Relaxed structures: amorphous SiO2/HfO2 with an oxide layer of 75% Te and 25% Al

Each slab has the added oxide between SiO2 below and HfO2 above. Learned potentials melted, quenched and relaxed it. DFT then relaxed only its middle, for up to 12 steps.

A slab (Al2Hf24O111Si24Te6), relaxed in r2SCAN:
167
Lattice="10.5 0 0 0 10.5 0 0 0 30" pbc="T T F"
O 0.493 5.216 5.279
O 2.573 7.153 5.467
O 10.473 7.84 5.722
O 10.097 2.412 5.883
Si 1.056 6.641 5.905
O 5.292 7.533 5.987
O 3.752 9.564 6.019
O 7.954 8.522 6.132
Si 0.107 3.94 6.271
O 7.368 5.939 6.347
Si 3.743 7.962 6.319
O 5.491 1.182 6.486
Si 6.806 7.455 6.602
O 10.063 10.273 6.609
Si 9.496 8.738 6.674
O 2.925 1.389 6.758
Si 4.159 0.345 6.911
O 8.011 1.134 7.019
Si 9.605 1.288 6.991
O 1.523 3.655 6.975
O 6.892 3.44 7.139
O 9.396 4.462 7.209
Si 6.64 1.864 7.417
Si 7.82 4.749 7.372
O 1.114 6.364 7.497
Si 2.595 2.684 7.649
O 3.295 7.754 7.884
O 3.906 3.559 7.968
O 6.683 7.696 8.214
O 9.544 8.254 8.236
O 5.128 5.672 8.436
O 4.412 10.347 8.448
O 10.08 1.79 8.485
Si 2.109 6.927 8.629
O 7.615 5.301 8.891
O 6.284 1.548 8.982
O 2.072 2.208 9.085
Si 4.027 4.717 9.089
Si 6.416 6.373 9.099
O 2.714 5.636 9.372
Si 0.559 2.305 9.632
O 1.327 7.944 9.592
Si 5.311 0.436 9.652
Si 10.216 8.226 9.709
O 0.17 3.76 10.197
O 10.053 9.633 10.426
O 6.312 9.939 10.399
O 4.316 3.942 10.464
O 6.399 6.78 10.678
O 9.643 7.147 10.733
O 4.163 0.754 10.804
O 0.469 1.347 10.916
Te 2.854 9.97 11.393
Si 9.911 0.292 11.535
O 8.35 0.629 11.633
Si 0.505 3.905 11.802
Si 7.014 10.232 11.842
Si 3.598 3.986 11.944
O 2.049 3.45 11.966
O 3.797 8.489 11.952
Si 6.894 7.184 12.214
O 0.258 5.399 12.27
Si 9.817 6.703 12.305
O 7.385 8.756 12.343
O 3.596 5.487 12.408
O 9.924 3.019 12.654
O 8.254 6.372 12.662
O 6.02 0.616 12.78
O 4.424 2.877 12.805
O 7.065 3.059 12.851
O 0.014 10.464 12.979
O 2.635 0.294 13.082
Al 3.998 7.013 13.087
Si 5.802 2.167 13.25
O 5.725 6.96 13.261
O 0.089 7.613 13.37
Si 1.248 0.184 14.008
Te 8.65 3.585 13.998
O 2.967 7.218 14.452
Al 1.337 7.716 14.634
O 1.21 1.573 14.846
O 8.645 1.93 14.812
O 5.629 2.06 14.905
O 1.298 9.434 14.97
O 10.258 3.883 15.358
O 4.358 4.505 15.895
Te 10.472 2.224 16.197
Te 4.609 2.645 16.345
O 0.684 7.164 16.26
Te 4.384 6.076 17.044
Te 9.892 8.295 16.986
O 6.148 6.571 17.1
O 1.354 2.949 17.287
O 6.092 3.027 17.349
O 0.361 9.765 17.533
O 4.795 5.239 18.762
O 10.053 7.555 18.753
O 2.495 1.23 19.033
O 7.619 8.303 19.02
O 5.201 1.099 19.125
O 7.707 1.073 19.062
O 2.371 4.799 19.054
O 10.48 1.306 19.188
O 7.394 4.681 19.203
O 10.348 4.699 19.178
O 2.158 8.189 19.166
O 5.08 8.282 19.155
Hf 6.57 2.761 19.341
Hf 1.224 3.013 19.331
Hf 6.486 6.555 19.343
Hf 1.308 10.15 19.33
Hf 1.19 6.37 19.496
Hf 6.455 9.938 19.553
Hf 9.112 1.181 20.616
Hf 3.821 1.25 20.595
Hf 8.978 4.659 20.617
Hf 3.785 4.769 20.602
Hf 3.716 8.233 20.629
Hf 9.024 8.182 20.606
O 7.973 2.867 20.841
O 2.714 3.008 20.811
O 7.943 6.499 20.826
O 5.239 3.077 20.888
O 10.481 9.821 20.89
O 2.721 10.012 20.864
O 2.667 6.449 20.95
O 5.246 6.41 21.018
O 7.929 9.916 20.962
O 10.465 2.974 21.094
O 10.472 6.546 21.084
O 5.216 9.963 21.125
O 4.083 1.215 22.728
O 9.334 1.212 22.724
O 4.083 4.719 22.73
O 9.335 4.714 22.72
O 4.082 8.215 22.731
O 9.332 8.213 22.721
O 1.363 1.212 22.928
O 6.613 1.212 22.915
O 1.364 4.711 22.924
O 6.613 4.712 22.916
O 1.363 8.214 22.926
O 6.61 8.21 22.922
Hf 0.25 2.961 23.21
Hf 5.498 2.961 23.206
Hf 0.251 6.462 23.206
Hf 5.496 6.459 23.213
Hf 0.249 9.961 23.209
Hf 5.498 9.962 23.208
Hf 2.837 1.212 24.316
Hf 8.084 1.21 24.306
Hf 2.835 4.712 24.317
Hf 8.086 4.709 24.305
Hf 2.835 8.212 24.318
Hf 8.087 8.208 24.307
O 1.69 2.962 24.741
O 4.133 2.965 24.682
O 6.94 2.959 24.729
O 9.381 2.964 24.68
O 1.69 6.462 24.737
O 4.133 6.463 24.692
O 6.94 6.457 24.735
O 9.382 6.459 24.677
O 1.692 9.962 24.741
O 4.135 9.964 24.687
O 6.941 9.963 24.73
O 9.382 9.958 24.68

A slab (Al2Hf24O111Si24Te6), relaxed in r2SCAN:
167
Lattice="10.5 0 0 0 10.5 0 0 0 30" pbc="T T F"
O 1.396 0.926 5.484
O 4.021 1.155 5.526
O 2.792 8.955 5.531
O 6.609 2.054 5.68
O 0.823 3.657 5.79
Si 2.76 0.124 5.945
O 9.337 1.757 5.932
O 4.261 6.503 5.981
O 4.731 3.863 6.055
Si 0.438 2.083 6.175
Si 5.057 2.26 6.212
O 1.676 6.366 6.379
Si 2.963 7.455 6.362
O 9.622 5.495 6.591
Si 7.914 2.068 6.685
Si 0.707 5.04 6.728
Si 5.08 5.308 6.78
O 6.716 5.609 6.792
O 8.079 3.522 7.389
Si 8.201 5.135 7.361
O 2.84 0.066 7.564
O 0.707 1.94 7.756
O 5.08 1.998 7.825
O 3.342 8.028 7.839
O 7.493 1.018 7.876
O 5.368 9.921 8.139
O 1.086 4.467 8.241
O 4.499 5.243 8.309
Si 3.788 9.513 8.332
Si 6.01 0.874 8.554
O 8.447 5.785 8.818
Si 0.792 3.009 8.959
O 8.776 8.226 9.08
O 6.198 7.087 9.416
O 1.043 8.063 9.466
Si 4.905 6.088 9.658
Si 7.831 7.023 9.668
O 10.122 10.437 9.668
O 2.05 2.403 9.831
Si 10.126 8.841 9.766
O 3.36 9.423 9.896
O 5.849 1.105 10.125
O 10.106 3.238 10.057
O 3.547 6.829 10.157
Si 2.497 8.083 10.261
O 5.442 5.092 10.829
Al 9.463 0.177 11.297
O 8.064 6.976 11.271
Si 2.465 2.483 11.393
O 9.771 8.822 11.413
O 3.942 3.073 11.452
O 7.791 0.419 11.641
Si 6.467 1.267 11.607
Si 10.333 3.055 11.686
O 2.093 8.197 11.816
Si 5.215 3.911 11.896
O 6.465 2.865 11.985
O 10.181 1.521 12.056
O 1.372 3.476 12.063
O 0.117 6.591 12.215
O 2.516 1.107 12.258
Si 9.169 7.4 12.438
O 9.375 3.996 12.558
O 2.758 5.904 12.743
O 5.46 0.625 12.764
Si 1.559 7.03 12.789
O 4.919 4.543 13.386
Te 5.293 9.35 13.434
O 3.438 9.483 13.48
Si 2.381 0.268 13.618
O 8.586 6.28 13.609
O 8.927 8.65 13.588
O 0.871 10.183 13.74
Si 9.213 4.828 13.921
Si 3.846 5.639 13.9
O 1.358 7.355 14.364
O 4.625 6.952 14.517
O 8.801 0.562 14.812
O 8.035 4.107 14.803
O 10.489 4.922 14.929
Te 9.899 9.635 14.88
O 2.871 0.983 15.002
O 5.483 9.834 15.219
O 2.959 5.312 15.279
Te 7.119 2.509 15.481
Al 1.231 5.973 15.452
Te 7.274 6.077 16.33
Hf 4.058 0.223 16.405
O 6.071 3.866 16.429
Hf 3.746 7.02 16.403
O 3.073 8.849 16.427
O 8.493 2.427 16.749
O 8.542 7.426 16.71
O 5.652 1.479 16.802
O 1.708 6.702 17.024
O 5.8 7.099 17.13
O 3.429 1.77 17.985
O 7.715 5.15 18.001
Hf 5.254 2.993 18.156
O 3.996 4.631 18.233
O 0.659 9.842 18.202
O 0.288 1.961 18.254
O 0.113 4.506 18.35
O 4.225 9.893 18.325
Te 8.889 8.675 18.397
Te 1.859 3.057 18.509
Hf 9.023 3.157 18.483
O 3.787 7.411 18.506
Hf 1.809 8.225 18.479
O 7.062 9.966 18.493
Hf 5.633 8.444 18.906
O 7.108 2.724 18.961
O 10.32 7.419 18.96
O 7.613 7.561 19.308
Hf 0.279 0.461 19.817
Hf 3.676 0.487 19.898
Hf 7.104 0.856 19.941
O 5.226 1.713 19.937
Hf 7.088 5.609 19.938
Hf 0.314 5.688 19.91
Hf 3.776 5.784 19.861
O 9.042 1.639 19.95
O 1.986 1.77 20.044
O 1.982 6.846 20.032
O 5.479 6.893 20.217
O 1.986 4.359 20.264
O 5.506 4.41 20.322
O 8.939 4.642 20.336
O 2.042 9.62 20.32
O 9.157 9.588 20.264
O 5.447 9.697 20.482
O 0.237 0.308 22.013
O 3.747 0.308 22.015
O 7.237 0.308 22.016
O 0.242 5.559 22.013
O 3.745 5.557 22.014
O 7.239 5.558 22.014
O 0.242 3.028 22.202
O 3.744 3.027 22.204
O 7.246 3.028 22.206
O 0.237 8.279 22.217
O 3.741 8.278 22.214
O 7.236 8.277 22.215
Hf 1.993 4.142 22.491
Hf 5.494 4.145 22.491
Hf 8.993 4.143 22.493
Hf 1.989 9.39 22.498
Hf 5.489 9.395 22.503
Hf 8.986 9.391 22.5
Hf 0.24 1.555 23.596
Hf 3.741 1.556 23.598
Hf 7.242 1.557 23.6
Hf 0.238 6.802 23.603
Hf 3.74 6.803 23.603
Hf 7.236 6.802 23.604
O 1.99 0.256 23.97
O 5.49 0.26 23.979
O 8.987 0.257 23.972
O 1.99 2.698 24.016
O 5.492 2.702 24.017
O 8.994 2.7 24.022
O 1.989 5.503 23.969
O 5.49 5.505 23.973
O 8.99 5.505 23.971
O 1.989 7.946 24.025
O 5.487 7.949 24.032
O 8.985 7.946 24.027

A slab (Al2Hf24O111Si24Te6), relaxed in r2SCAN:
167
Lattice="10.5 0 0 0 10.5 0 0 0 30" pbc="T T F"
O 1.267 0.123 5.407
O 0.49 7.967 5.512
O 6.557 0.323 5.602
O 2.345 2.781 5.579
O 9.202 10.196 5.648
O 3.813 0.568 5.719
O 9.549 5.747 5.9
Si 2.338 1.19 6.037
O 5.148 8.707 6.008
Si 0.176 9.542 5.979
O 1.743 5.409 6.064
O 7.135 4.186 6.225
O 4.388 4.452 6.292
Si 0.481 6.482 6.297
O 7.004 6.656 6.321
Si 5.132 10.328 6.264
Si 2.765 4.144 6.434
Si 7.849 10.387 6.532
Si 8.097 5.47 6.601
Si 6.256 7.944 6.939
Si 5.749 4.013 7.116
O 7.51 8.94 7.203
O 1.971 1.234 7.62
O 0.181 9.492 7.593
O 5.652 2.505 7.67
O 7.8 0.941 7.794
O 5.297 0.058 7.89
O 0.517 6.892 7.871
O 2.685 3.723 8.005
O 8.501 5.274 8.176
O 5.387 7.601 8.27
Si 6.307 1.23 8.441
O 5.978 4.854 8.506
Si 2.272 2.344 8.75
Si 0.326 8.301 8.662
Si 7.331 5.279 9.352
O 1.781 8.271 9.463
O 0.962 2.294 9.731
O 3.514 2.168 9.785
Si 5.366 7.335 9.827
O 9.691 8.396 9.789
O 6.328 1.295 10.032
O 3.928 6.59 10.007
O 6.784 6.601 10.126
Si 2.503 7.241 10.476
O 7.899 4.417 10.602
O 5.28 8.631 10.796
O 1.597 5.971 10.913
O 0.372 10.429 10.876
Si 0.717 1.465 11.124
Si 9.998 9.085 11.251
Si 3.395 2.562 11.351
Si 6.186 1.473 11.629
O 3.201 4.116 11.754
O 2.912 8.058 11.835
O 2.145 1.68 11.941
O 8.588 9.482 11.89
O 10.073 2.108 12.043
O 4.772 2.151 12.05
O 7.26 2.518 12.147
Si 7.601 4.074 12.168
Si 2.003 5.128 12.242
O 0.284 8.107 12.216
Si 4.394 8.677 12.154
O 6.447 0.154 12.483
O 3.999 10.208 12.497
O 0.847 4.184 12.757
O 6.393 4.99 12.775
Si 10.196 3.211 13.229
O 8.841 4.117 13.213
Si 7.788 10.044 13.165
O 5.021 7.847 13.357
O 2.308 6.093 13.498
O 1.68 9.863 13.814
Hf 1.336 7.825 13.908
O 8.613 0.644 13.976
Te 3.199 0.381 14.081
Te 5.121 4.655 14.197
O 7.338 8.922 14.236
O 10.475 2.614 14.715
O 10.006 7.325 14.701
O 6.039 3.266 14.977
Hf 5.776 8.095 15.196
O 4.191 9.659 15.169
O 5.537 6.087 15.316
Hf 8.515 1.795 15.585
O 2.046 8.011 15.817
Te 9.152 8.275 16.08
O 2.24 3.741 16.241
O 2.281 0.416 16.325
O 6.862 1.152 16.357
O 7.436 7.597 16.375
Hf 1.103 2.003 16.576
O 7.995 3.525 16.614
Al 2.975 9.247 16.6
Al 6.285 2.795 16.822
Te 1.186 5.229 16.757
O 9.862 1.122 16.864
O 4.694 8.553 17.178
O 4.722 3.408 17.316
O 10.421 3.954 17.333
O 9.823 7.097 17.415
O 1.755 2.172 18.509
Hf 8.602 3.91 18.54
O 2.069 5.341 18.469
O 6.937 2.62 18.62
O 2.717 9.041 18.618
O 7.388 5.597 18.698
Hf 3.525 3.318 18.78
O 8.184 9.04 18.826
Te 8.532 0.401 19.071
Te 4.604 8.731 19.057
Hf 8.728 7.131 19.217
O 4.368 1.681 19.522
O 4.779 6.952 19.474
O 9.558 2.461 19.634
O 9.811 5.289 19.61
O 10.27 0.025 19.887
O 10.439 7.634 20.147
O 4.789 4.132 20.158
Hf 0.855 1.984 20.313
Hf 6.177 5.628 20.326
Hf 1.096 5.756 20.302
Hf 1.292 9.1 20.328
Hf 6.02 2.335 20.35
O 7.411 0.649 20.638
O 1.88 3.824 20.698
O 2.09 0.404 20.837
O 7.351 3.955 20.81
O 7.468 7.172 20.803
O 2.306 7.387 20.822
O 0.952 2.144 22.441
O 6.198 2.15 22.447
O 0.944 5.648 22.445
O 6.196 5.644 22.432
O 0.945 9.138 22.447
O 6.198 9.139 22.44
O 3.476 2.142 22.64
O 8.725 2.146 22.635
O 3.469 5.643 22.634
O 8.723 5.646 22.644
O 3.473 9.142 22.635
O 8.724 9.147 22.648
Hf 2.361 0.392 22.926
Hf 7.612 0.396 22.931
Hf 2.36 3.893 22.924
Hf 7.609 3.896 22.925
Hf 2.355 7.393 22.929
Hf 7.611 7.395 22.925
Hf 4.944 2.143 24.029
Hf 10.195 2.146 24.024
Hf 4.946 5.643 24.017
Hf 10.194 5.645 24.032
Hf 4.944 9.14 24.022
Hf 10.196 9.144 24.034
O 0.989 0.395 24.397
O 6.237 0.393 24.398
O 0.989 3.896 24.397
O 6.238 3.9 24.397
O 0.988 7.395 24.407
O 3.797 7.393 24.449
O 6.237 7.39 24.393
O 3.798 0.391 24.453
O 9.049 0.402 24.459
O 3.798 3.894 24.451
O 9.047 3.893 24.454
O 9.046 7.396 24.459

A slab (Al2Hf24O111Si24Te6), relaxed in r2SCAN:
167
Lattice="10.5 0 0 0 10.5 0 0 0 30" pbc="T T F"
O 7.506 3.908 5.257
O 5.923 6.235 5.447
O 10.264 2.8 5.534
Si 8.931 3.667 6.043
Si 6.281 4.722 6.018
O 4.933 3.802 6.09
O 3.517 6.931 6.075
O 5.306 8.948 6.088
O 1.143 0.468 6.164
O 2.437 2.69 6.171
Si 5.055 7.336 6.312
O 4.754 1.205 6.382
Si 0.943 2.064 6.45
O 9.44 5.187 6.353
O 1.452 8.335 6.571
Si 3.985 2.627 6.719
O 1.377 5.684 6.895
Si 4.836 10.209 7.047
Si 2.263 7.018 7.079
Si 1.723 9.815 7.149
O 8.547 2.899 7.426
O 6.855 5.044 7.507
O 3.308 9.922 7.474
Si 10.419 5.594 7.574
O 5.298 7.05 7.899
O 0.447 2.175 8.019
O 3.798 2.827 8.323
O 10.167 6.987 8.351
O 5.816 10.239 8.353
Si 6.586 6.3 8.492
Si 9.658 3 8.604
O 7.691 7.498 8.557
O 1.031 9.946 8.571
O 2.628 7.058 8.659
O 10.247 4.505 8.756
Si 9.082 7.559 9.42
O 9.395 9.108 9.789
Si 5.923 0.253 9.882
Si 3.815 2.582 9.931
O 7.38 0.98 10.003
O 6.286 5.779 9.966
Si 0.439 9.578 9.993
O 9.389 2.525 10.086
O 4.775 1.325 10.165
Si 2.077 6.961 10.163
O 1.101 5.679 10.414
O 1.276 8.323 10.549
O 4.41 3.94 10.586
O 2.438 2.155 10.697
O 9.249 6.719 10.813
O 6.966 3.511 10.918
O 0.55 0.314 11.018
Si 5.796 4.668 11.012
O 5.841 9.697 11.116
O 3.178 6.832 11.336
Te 8.096 2.085 11.374
Si 10.434 5.815 11.561
Si 1.732 1.147 11.772
O 9.661 4.583 12.234
O 5.657 5.443 12.42
O 2.748 0.106 12.466
O 6.211 1.292 12.669
Si 6.068 10.122 12.694
O 0.866 6.508 12.754
Si 2.5 6.728 12.836
O 0.97 1.99 12.946
O 7.521 9.638 13.19
O 7.6 3.247 13.633
O 4.86 3.36 13.596
O 3.233 5.491 13.582
O 2.768 8.118 13.581
O 4.844 9.688 13.622
Si 4.78 4.992 13.749
Si 3.213 9.669 13.736
Si 6.191 2.469 13.865
Al 9.04 4.285 13.865
Te 8.367 7.976 13.893
O 8.549 5.736 14.68
O 10.345 3.596 14.82
Te 0.954 2.123 14.874
O 9.727 8.749 14.895
O 5.408 5.495 15.111
O 2.577 10.162 15.125
O 10.091 0.943 15.229
O 7.074 7.846 15.205
O 6.06 1.731 15.252
Hf 7.143 5.962 16.075
Al 9.759 9.977 16.18
O 7.362 3.987 16.789
Te 2.361 8.636 16.774
Te 6.313 2.399 17.114
O 8.309 9.978 17.098
O 4.664 3.28 17.18
O 0.764 9.719 17.181
O 3.989 9.306 17.402
O 7.993 6.279 17.776
O 1.956 8.032 18.617
Te 0.857 4.05 18.73
O 2.645 2.817 18.83
O 9.335 3.161 18.801
O 5.694 5.704 18.883
O 6.097 0.587 19.025
Hf 7.951 4.677 18.97
Hf 7.942 9.892 19.001
O 9.715 0.542 19.115
O 6.333 3.27 19.062
Hf 4.28 4.157 19.099
O 2.474 5.327 19.054
O 10.029 5.508 19.151
O 2.614 0.09 19.3
Hf 4.561 9.745 19.35
O 9.354 8.514 19.505
O 6.415 8.57 19.477
Hf 0.736 9.675 19.484
O 0.82 3.117 20.442
O 4.148 8.126 20.447
Hf 2.64 1.701 20.531
Hf 2.506 6.87 20.489
Hf 5.875 6.887 20.454
Hf 6.24 1.918 20.648
Hf 9.521 1.961 20.561
Hf 9.814 6.907 20.608
O 4.384 2.931 20.68
O 7.839 6.01 20.761
O 7.894 3.101 20.944
O 0.954 8.238 20.881
O 4.422 0.449 21.044
O 7.866 0.481 20.964
O 4.254 5.652 21.009
O 0.839 0.579 21.065
O 0.918 5.749 21.15
O 2.607 1.643 22.7
O 6.108 1.647 22.7
O 9.608 1.642 22.701
O 2.606 6.891 22.684
O 6.104 6.895 22.683
O 9.61 6.891 22.687
O 2.607 4.362 22.884
O 6.109 4.366 22.887
O 9.611 4.362 22.882
O 2.606 9.616 22.891
O 6.108 9.62 22.894
O 9.607 9.616 22.891
Hf 0.857 0.23 23.183
Hf 4.357 0.23 23.182
Hf 7.859 0.232 23.184
Hf 0.859 5.478 23.166
Hf 4.357 5.477 23.165
Hf 7.861 5.478 23.163
Hf 2.608 2.893 24.282
Hf 6.109 2.896 24.282
Hf 9.61 2.896 24.281
Hf 2.606 8.137 24.273
Hf 6.107 8.138 24.273
Hf 9.607 8.139 24.274
O 0.86 6.842 24.642
O 4.356 6.841 24.641
O 7.856 6.843 24.637
O 0.861 1.597 24.658
O 4.359 1.596 24.657
O 7.859 1.598 24.659
O 0.858 4.04 24.7
O 4.357 4.039 24.698
O 7.861 4.041 24.697
O 0.855 9.284 24.704
O 4.355 9.282 24.702
O 7.858 9.284 24.706

A slab (Al2Hf24O111Si24Te6), relaxed in r2SCAN:
167
Lattice="10.5 0 0 0 10.5 0 0 0 30" pbc="T T F"
O 0.204 5.249 5.47
O 2.096 7.242 5.604
O 9.776 2.42 5.725
O 10 7.893 5.826
O 7.37 8.236 5.809
O 7.091 1.838 5.871
O 4.869 7.239 5.94
O 8.949 10.359 5.934
Si 0.604 6.722 6.091
Si 10.411 3.842 6.307
Si 8.625 1.405 6.357
Si 3.409 7.758 6.448
Si 8.78 8.806 6.407
O 4.255 3.054 6.476
O 3.461 9.398 6.473
Si 6.324 7.329 6.661
Si 5.748 2.313 6.758
O 1.421 3.504 6.89
O 7.015 5.874 6.851
O 9.135 4.276 7.22
O 5.224 0.851 7.279
Si 2.862 2.906 7.397
Si 3.783 0.12 7.504
O 2.651 1.291 7.466
O 6.499 3.457 7.63
Si 7.624 4.631 7.674
O 0.657 6.54 7.708
O 3.221 7.095 7.926
O 8.755 1.414 8
O 6.136 8.044 8.125
O 8.639 8.682 8.056
Si 1.826 6.92 8.75
O 3.176 3.6 8.855
Si 7.291 8.768 9.015
O 3.758 9.966 8.965
O 7.843 4.937 9.238
O 7.026 10.352 9.263
Si 8.298 0.862 9.413
O 1.224 8.067 9.738
O 2.391 5.777 9.832
O 5.119 5.363 9.917
Si 3.594 4.664 10.009
O 9.443 0.042 10.181
O 5.271 1.585 10.232
Si 4.252 0.3 10.32
O 7.842 2.023 10.399
O 7.049 8.086 10.449
Si 6.676 5.053 10.462
O 2.927 1.017 10.924
O 9.817 6.809 11.109
Si 6.445 2.19 11.184
Si 0.543 7.849 11.197
O 5.097 9.748 11.232
O 3.538 3.717 11.344
O 6.346 3.753 11.348
O 7.406 5.931 11.636
Si 6.433 8.943 11.696
Si 9.34 10.266 11.785
Si 2.827 2.341 11.913
O 10.479 9.134 11.955
O 1.327 2.742 12.215
Si 8.905 6.056 12.237
O 1.733 7.292 12.192
O 7.805 9.702 12.179
O 9.591 4.654 12.542
O 9.626 0.978 12.737
O 6.491 1.53 12.655
O 5.849 8.127 12.972
Al 0.467 3.84 13.194
O 3.579 1.737 13.27
O 8.978 6.896 13.685
O 1.63 5.078 13.831
O 1.488 0.24 13.994
Te 1.77 6.889 14.027
O 3.662 6.995 14.015
O 3.883 9.651 14.008
Si 4.716 8.259 14.149
Si 3.014 0.537 14.244
Te 6.319 1.05 14.483
O 10.281 2.991 14.586
Hf 10.213 0.859 14.664
O 8.086 0.868 14.949
Te 8.332 8.363 14.876
O 9.941 9.274 14.919
O 5.952 2.767 15.06
Te 8.592 3.988 15.3
O 5.52 8.151 15.522
O 3.304 1.046 15.773
O 6.947 4.966 16.267
O 9.542 5.274 16.294
O 0.626 1.251 16.456
O 8.372 7.79 16.648
O 8.561 2.815 16.763
Hf 5.636 3.551 16.929
O 4.034 4.648 16.993
Al 5.608 7.95 17.241
Te 2.22 1.388 17.406
O 6.432 1.527 17.558
O 4.019 7.462 17.817
Hf 8.264 5.525 17.916
O 6.286 9.451 17.959
O 3.846 10.492 18.029
O 6.635 6.949 18.347
Hf 2.923 5.479 18.411
O 1.7 3.941 18.481
O 6.836 4.02 18.535
O 1.42 10.394 18.471
O 1.645 7.164 18.586
O 8.806 0.219 18.668
Hf 8.268 2.27 18.754
Te 5.452 0.618 18.922
O 4.616 2.561 18.895
Hf 2.876 8.819 18.927
Hf 8.152 8.78 18.875
O 9.336 4.154 19.039
O 9.236 6.936 18.986
O 4.288 5.396 19.858
Hf 0.15 0.234 20.129
Hf 0.559 3.578 20.085
O 9.692 1.992 20.166
Hf 5.661 3.799 20.205
Hf 5.601 7.133 20.192
Hf 0.344 7.263 20.165
O 4.253 8.602 20.233
O 9.658 8.976 20.286
O 6.953 2.183 20.405
O 7.017 8.598 20.501
O 1.611 1.859 20.573
O 1.325 5.457 20.61
O 1.611 8.896 20.574
O 6.796 5.448 20.675
O 0.423 3.658 22.25
O 0.424 0.16 22.252
O 5.672 0.159 22.253
O 5.672 3.659 22.255
O 0.422 7.164 22.252
O 5.673 7.158 22.251
O 2.952 0.163 22.447
O 2.951 3.662 22.449
O 8.199 3.655 22.449
O 2.95 7.164 22.444
O 8.202 0.156 22.452
O 8.2 7.16 22.45
Hf 1.837 1.912 22.735
Hf 7.086 1.906 22.738
Hf 1.837 5.414 22.732
Hf 7.087 5.408 22.737
Hf 1.834 8.913 22.733
Hf 7.086 8.909 22.738
Hf 4.42 0.16 23.838
Hf 9.674 0.158 23.84
Hf 4.423 3.661 23.84
Hf 9.674 3.657 23.836
Hf 4.42 7.162 23.835
Hf 9.673 7.161 23.838
O 0.468 1.912 24.208
O 5.717 1.909 24.212
O 0.469 5.413 24.205
O 5.719 5.413 24.211
O 0.464 8.913 24.208
O 5.711 8.909 24.206
O 3.275 1.913 24.264
O 8.527 1.909 24.265
O 3.277 5.413 24.259
O 8.529 5.407 24.26
O 3.27 8.913 24.263
O 8.522 8.909 24.271
